Relaxed structures: Pm-3m NbO(100) on I41/amd Mo2N(001)

1 cell of NbO(100) on 1 of Mo2N(001), with [001] along [100]; the film is strained by +1.1% and +1.1% in the plane and −0.3% along its normal. The learned potential PET-MAD placed the film on the substrate, for up to three pairs of terminations. DFT then relaxed up to 6 Å on each side of the interface, with the rest of the substrate held and the rest of the film rigid, and the same atoms of each slab alone.

The interface (12 Mo, 6 N, 9 Nb and 9 O atoms), relaxed in r2SCAN+rVV10:
36
Lattice="4.2552 0 0 0 4.2552 0 0 0 35.84" pbc="T T F"
N 4.229 2.052 6.597
Mo 2.103 2.256 6.892
Mo 4.241 4.224 6.939
Mo 2.103 0.007 8.649
Mo 4.226 2.08 8.766
N 2.089 2.107 8.889
Mo 4.222 0.022 10.694
N 2.078 0.001 10.775
Mo 2.145 2.131 10.959
Mo 4.252 2.128 12.626
N 0.02 4.252 12.787
Mo 2.16 4.252 12.859
Mo 2.119 2.122 14.591
N 4.247 2.134 14.707
Mo 0.104 0.007 14.9
N 2.314 2.14 16.635
Mo 2.284 0.009 16.774
Mo 0.17 2.153 16.794
Nb 4.246 0.006 18.72
Nb 2.068 2.124 18.776
O 4.193 2.134 18.951
Nb 2.065 0.004 20.879
O 4.194 0.001 20.871
O 2.083 2.131 20.896
O 4.208 2.129 22.941
Nb 4.208 0.001 22.957
Nb 2.082 2.126 22.968
Nb 2.082 0.007 24.981
O 2.072 2.135 25.052
O 4.207 4.247 25.052
O 4.206 2.127 27.083
Nb 4.202 0.001 27.238
Nb 2.081 2.099 27.238
Nb 2.083 0.01 29.122
O 4.201 4.25 29.249
O 2.076 2.123 29.251

The strained slab of Pm-3m NbO(100) alone (9 Nb and 9 O atoms), relaxed in r2SCAN+rVV10:
18
Lattice="4.2552 0 0 0 4.2552 0 0 0 24" pbc="T T F"
O 4.194 2.136 6.7
Nb 4.185 0.009 7.054
Nb 2.063 2.134 7.053
Nb 2.066 0.009 8.991
O 4.194 0.003 9.074
O 2.059 2.137 9.073
O 4.192 2.137 11.115
Nb 4.186 0.01 11.209
Nb 2.065 2.129 11.209
Nb 2.066 0.015 13.204
O 2.057 2.143 13.276
O 4.191 4.255 13.275
O 4.191 2.135 15.307
Nb 4.186 0.009 15.461
Nb 2.066 2.106 15.461
Nb 2.068 0.018 17.346
O 4.186 0.002 17.473
O 2.06 2.131 17.474
